Relaxed surfaces of ThHg2Fe3 (P6/mmm)

Miller indices refer to the conventional cell with roughly a = 5.4 Å, c = 4.5 Å. A slab's termination, or an adsorbate's site, needn't be the most stable one. Unless it was free, the lattice is the bulk crystal's, which may come from another functional.

A (10-12) slab (36 Fe, 24 Hg and 12 Th atoms), relaxed in r2SCAN with the first 28 atoms held:
72
Lattice="5.4466 0 0 0 20.8328 0 0 0 27.6199" pbc="T T F"
Fe 1.362 4.945 11.81
Fe 4.085 4.945 11.81
Fe 1.362 15.361 11.81
Fe 4.085 15.361 11.81
Hg 0 9.441 12.143
Hg 0 19.858 12.143
Fe 2.723 2.809 12.81
Th 2.723 8.017 12.81
Fe 2.723 13.225 12.81
Th 2.723 18.434 12.81
Hg 0 6.593 13.477
Hg 0 17.01 13.477
Fe 1.362 0.673 13.81
Fe 4.085 0.673 13.81
Fe 1.362 11.09 13.81
Fe 4.085 11.09 13.81
Hg 2.723 5.169 14.143
Hg 2.723 15.586 14.143
Th 0 3.745 14.81
Fe 0 8.954 14.81
Th 0 14.162 14.81
Fe 0 19.37 14.81
Hg 2.723 2.321 15.477
Hg 2.723 12.738 15.477
Fe 1.362 6.818 15.81
Fe 4.085 6.818 15.81
Fe 1.362 17.234 15.81
Fe 4.085 17.234 15.81
Hg 0 19.415 7.713
Hg 0 8.032 7.934
Fe 2.723 19.719 7.948
Fe 2.723 8.759 7.974
Fe 1.418 0.747 8.974
Fe 4.029 0.747 8.974
Hg 0 4.519 9.258
Th 2.723 6.246 9.268
Hg 0 15.065 9.303
Th 2.723 16.818 9.294
Hg 2.723 3.104 9.816
Hg 2.723 13.672 9.943
Fe 1.483 19.325 9.947
Fe 3.963 19.325 9.947
Fe 1.517 8.776 10.044
Fe 3.929 8.776 10.044
Fe 0 6.911 10.787
Fe 0 17.382 10.793
Hg 2.723 10.909 11.246
Hg 2.723 0.463 11.418
Th 0 2.181 11.403
Th 0 12.615 11.411
Th 2.723 9.582 16.216
Hg 0 11.3 16.201
Th 2.723 19.981 16.209
Hg 0 0.853 16.374
Fe 2.723 4.851 16.833
Fe 2.723 15.213 16.827
Fe 1.206 2.986 17.576
Fe 4.241 2.986 17.576
Fe 1.24 13.27 17.673
Fe 4.207 13.27 17.673
Hg 0 18.923 17.677
Hg 0 8.659 17.804
Th 0 15.777 18.326
Hg 2.723 17.53 18.317
Th 0 5.516 18.352
Hg 2.723 7.244 18.362
Fe 1.306 11.014 18.645
Fe 4.141 11.014 18.645
Fe 0 3.004 19.645
Hg 2.723 3.731 19.686
Fe 0 12.874 19.672
Hg 2.723 13.178 19.907

A (10-12) slab (36 Fe, 24 Hg and 12 Th atoms), relaxed in r2SCAN with the first 30 atoms held:
72
Lattice="5.4466 0 0 0 20.8328 0 0 0 27.2866" pbc="T T F"
Hg 2.723 2.321 11.477
Hg 2.723 12.738 11.477
Fe 1.362 6.818 11.81
Fe 4.085 6.818 11.81
Fe 1.362 17.234 11.81
Fe 4.085 17.234 11.81
Hg 0 0.897 12.143
Hg 0 11.314 12.143
Fe 2.723 4.682 12.81
Th 2.723 9.89 12.81
Fe 2.723 15.098 12.81
Th 2.723 20.306 12.81
Hg 0 8.466 13.477
Hg 0 18.882 13.477
Fe 1.362 2.546 13.81
Fe 4.085 2.546 13.81
Fe 1.362 12.962 13.81
Fe 4.085 12.962 13.81
Hg 2.723 7.042 14.143
Hg 2.723 17.458 14.143
Fe 0 0.41 14.81
Th 0 5.618 14.81
Fe 0 10.826 14.81
Th 0 16.034 14.81
Hg 2.723 4.194 15.477
Hg 2.723 14.611 15.477
Fe 1.362 8.69 15.81
Fe 4.085 8.69 15.81
Fe 1.362 19.107 15.81
Fe 4.085 19.107 15.81
Hg 0 0.493 7.728
Hg 0 10.91 7.728
Fe 2.723 0.776 7.965
Fe 2.723 11.193 7.965
Fe 1.429 2.633 9.016
Fe 4.017 2.633 9.016
Fe 1.429 13.049 9.016
Fe 4.017 13.049 9.016
Hg 0 6.486 9.279
Th 2.723 8.248 9.333
Hg 0 16.902 9.279
Th 2.723 18.664 9.333
Hg 2.723 5.027 9.807
Hg 2.723 15.443 9.807
Fe 1.489 0.359 9.957
Fe 3.958 0.359 9.957
Fe 1.489 10.776 9.957
Fe 3.958 10.776 9.957
Fe 0 8.821 10.783
Fe 0 19.237 10.783
Th 0 4.077 11.397
Th 0 14.493 11.397
Th 2.723 1.035 16.19
Th 2.723 11.451 16.19
Hg 0 2.744 16.353
Hg 0 13.161 16.353
Fe 2.723 6.714 16.824
Fe 2.723 17.13 16.824
Fe 1.208 4.856 17.578
Fe 4.239 4.856 17.578
Fe 1.208 15.273 17.578
Fe 4.239 15.273 17.578
Hg 0 0.042 17.673
Hg 0 10.458 17.673
Hg 2.723 9.084 18.33
Hg 2.723 19.5 18.33
Th 0 7.367 18.388
Th 0 17.783 18.388
Fe 0 4.837 19.646
Fe 0 15.253 19.646
Hg 2.723 5.568 19.697
Hg 2.723 15.985 19.697

A (20-21) slab (36 Fe, 24 Hg and 12 Th atoms, net moment 4 μB), relaxed in r2SCAN with the first 26 atoms held:
72
Lattice="10.3775 0 0 -2.8586 10.5113 0 0 0 28.1024" pbc="T T F"
Hg 7.519 4.867 11.971
Hg 6.09 10.123 11.971
Fe 0.45 1.534 12.318
Fe -0.264 4.161 12.318
Fe 4.924 4.161 12.318
Fe -0.979 6.789 12.318
Fe -1.694 9.417 12.318
Fe 3.495 9.417 12.318
Hg 2.33 3.456 12.664
Hg 0.901 8.712 12.664
Th 7.519 2.045 13.358
Th 6.09 7.3 13.358
Hg 2.33 0.634 14.051
Hg 0.901 5.889 14.051
Fe 4.21 2.556 14.398
Fe 3.495 5.184 14.398
Fe 8.684 5.184 14.398
Fe 2.781 7.812 14.398
Fe 2.066 10.439 14.398
Fe 7.255 10.439 14.398
Hg 6.09 4.478 14.745
Hg 4.66 9.734 14.745
Th 0.901 3.067 15.438
Th -0.528 8.323 15.438
Hg 6.09 1.656 16.132
Hg 4.66 6.912 16.132
Hg 4.103 0.93 6.387
Hg 0.486 2.892 7.495
Hg 4.593 9.768 8.234
Hg 1.262 7.489 8.282
Fe 2.685 1.845 8.633
Fe 1.809 4.928 8.661
Fe 0.49 10.065 8.667
Fe 5.32 1.311 8.896
Fe 3.86 6.787 8.893
Th 0.572 0.115 9.465
Hg 4.105 3.927 9.459
Th -0.758 5.357 9.572
Fe 2.276 9.235 10.043
Fe 1.195 3.112 10.275
Fe -0.275 8.51 10.35
Hg 8.901 2.389 10.407
Hg 7.488 7.644 10.383
Fe 4.774 8.273 10.538
Fe 6.881 0.555 10.552
Fe 6.265 2.904 10.566
Fe 5.435 5.927 10.583
Th 3.922 1.123 11.346
Th 2.577 6.291 11.357
Fe 8.774 1.045 16.323
Fe 8.102 3.542 16.327
Fe 7.347 6.286 16.346
Fe 6.666 8.81 16.326
Fe 3.511 0.944 16.445
Fe 2.077 6.218 16.446
Hg 0.912 0.247 16.979
Hg -0.518 5.505 16.984
Th 4.245 3.977 17.234
Th 2.802 9.229 17.258
Fe 6.121 7.337 18.244
Fe 7.557 2.03 18.25
Fe 2.353 2.127 18.274
Fe 1.679 4.61 18.274
Fe 0.915 7.399 18.263
Fe 0.245 9.855 18.263
Hg -0.318 2.74 18.558
Hg -1.74 7.989 18.594
Th 7.384 4.827 18.877
Th 5.96 10.091 18.86
Hg 5.028 1.297 19.131
Hg 3.564 6.684 19.126
Hg 3.41 3.746 20.314

A (10-10) slab (18 Fe, 12 Hg and 6 Th atoms), relaxed in r2SCAN with the first 16 atoms held:
36
Lattice="5.4466 0 0 0 8.8333 0 0 0 29.7706" pbc="T T F"
Th 2.723 0 12.527
Fe 0 2.208 12.527
Th 2.723 4.417 12.527
Fe 0 6.625 12.527
Hg 0 0 14.099
Hg 0 4.417 14.099
Fe 1.362 2.208 14.885
Fe 4.085 2.208 14.885
Fe 1.362 6.625 14.885
Fe 4.085 6.625 14.885
Hg 2.723 0 15.671
Hg 2.723 4.417 15.671
Th 0 0 17.244
Fe 2.723 2.208 17.244
Th 0 4.417 17.244
Fe 2.723 6.625 17.244
Th 0 6.626 8.303
Fe 2.723 6.615 8.575
Hg 2.723 0.305 9.023
Hg 2.723 4.091 9.006
Fe 1.532 2.207 10.616
Fe 3.914 2.207 10.616
Fe 1.508 6.624 10.62
Fe 3.938 6.624 10.62
Hg 0 0.027 10.728
Hg 0 4.388 10.727
Hg 2.723 4.444 19.044
Hg 2.723 8.805 19.042
Fe 1.214 2.208 19.152
Fe 4.232 2.208 19.152
Fe 1.191 6.625 19.154
Fe 4.255 6.625 19.154
Hg 0 4.73 20.753
Hg 0 8.519 20.755
Fe 0 2.209 21.198
Th 2.723 2.208 21.468

A (10-11) slab (24 Fe, 16 Hg and 8 Th atoms), relaxed in r2SCAN with the first 18 atoms held:
48
Lattice="5.4466 0 0 0 12.9237 0 0 0 28.5158" pbc="T T F"
Fe 1.362 2.807 12.646
Fe 4.085 2.807 12.646
Th 0 6.037 12.646
Fe 1.362 9.268 12.646
Fe 4.085 9.268 12.646
Th 2.723 12.499 12.646
Hg 2.723 4.89 13.721
Hg 0 11.352 13.721
Fe 0 1.085 14.258
Fe 2.723 7.547 14.258
Hg 0 3.742 14.795
Hg 2.723 10.204 14.795
Th 2.723 2.594 15.87
Fe 1.362 5.825 15.87
Fe 4.085 5.825 15.87
Th 0 9.056 15.87
Fe 1.362 12.287 15.87
Fe 4.085 12.287 15.87
Hg 0 12.7 7.629
Fe 2.723 0.232 7.997
Hg 2.723 4.463 8.03
Fe 1.21 5.898 9.742
Fe 4.237 5.898 9.742
Th 2.723 9.959 9.723
Th 0 3.41 9.761
Fe 1.484 12.366 9.817
Fe 3.963 12.366 9.817
Hg 0 8.288 10.226
Hg 2.723 1.854 10.283
Fe 2.723 4.443 11.101
Fe 0 10.83 11.09
Hg 2.723 7.234 11.509
Hg 0 0.742 11.569
Hg 2.723 7.889 16.947
Hg 0 1.398 17.007
Fe 0 4.189 17.415
Fe 2.723 10.726 17.426
Hg 0 6.778 18.235
Hg 2.723 0.344 18.289
Fe 1.24 9.19 18.698
Fe 4.207 9.19 18.698
Fe 1.513 2.734 18.773
Fe 3.933 2.734 18.773
Th 2.723 5.221 18.754
Th 0 11.597 18.793
Hg 0 4.168 20.486
Fe 0 8.408 20.521
Hg 2.723 8.864 20.887
